Relaxed crystal structures

LiScAs2O7 (C2), relaxed in HSE06:
{"group": "C2", "cell": {"a": 6.797, "b": 8.568, "c": 4.864, "beta": 104.08}, "sites": [["Li", "2a", 0, 0, 0], ["Sc", "2a", 0, 0.3807, 0], ["As", "4c", 0.2154, 0.715, 0.4082], ["O", "2b", 0, 0.7848, 0.5], ["O", "4c", 0.1121, 0.1981, 0.2834], ["O", "4c", 0.1737, 0.543, 0.2509], ["O", "4c", 0.2467, 0.8567, 0.1862]]}

LiGaGe2O6 (R3), relaxed in HSE06:
{"group": "R3", "cell": {"a": 4.885, "c": 13.489}, "sites": [["Li", "3a", 0, 0, 0.63], ["Ga", "3a", 0, 0, 0.3545], ["Ge", "3a", 0, 0, 0.152], ["Ge", "3a", 0, 0, 0.8453], ["O", "9b", 0.3123, 0.0299, 0.2437], ["O", "9b", 0.6822, 0.9908, 0.7544]]}

LiMg3GaO5 (Cm), relaxed in HSE06:
{"group": "Cm", "cell": {"a": 9.298, "b": 4.156, "c": 6.543, "beta": 134.57}, "sites": [["Ga", "2a", 0, 0, 0], ["Li", "2a", 0.3916, 0, 0.1847], ["Mg", "2a", 0.6032, 0, 0.7947], ["Mg", "2a", 0.1944, 0, 0.591], ["Mg", "2a", 0.7974, 0, 0.3861], ["O", "2a", 0.5021, 0, -0.0109], ["O", "2a", 0.9047, 0, 0.1896], ["O", "2a", 0.0862, 0, 0.7855], ["O", "2a", 0.7189, 0, 0.6223], ["O", "2a", 0.2837, 0, 0.3766]]}

LiAl2SbO6 (R3), relaxed in HSE06:
{"group": "R3", "cell": {"a": 4.947, "c": 13.304}, "sites": [["Li", "3a", 0, 0, 0.63], ["Al", "3a", 0, 0, 0.3531], ["Al", "3a", 0, 0, 0.1521], ["Sb", "3a", 0, 0, 0.8471], ["O", "9b", 0.2988, 0.0215, 0.2511], ["O", "9b", 0.676, 0.0034, 0.7561]]}
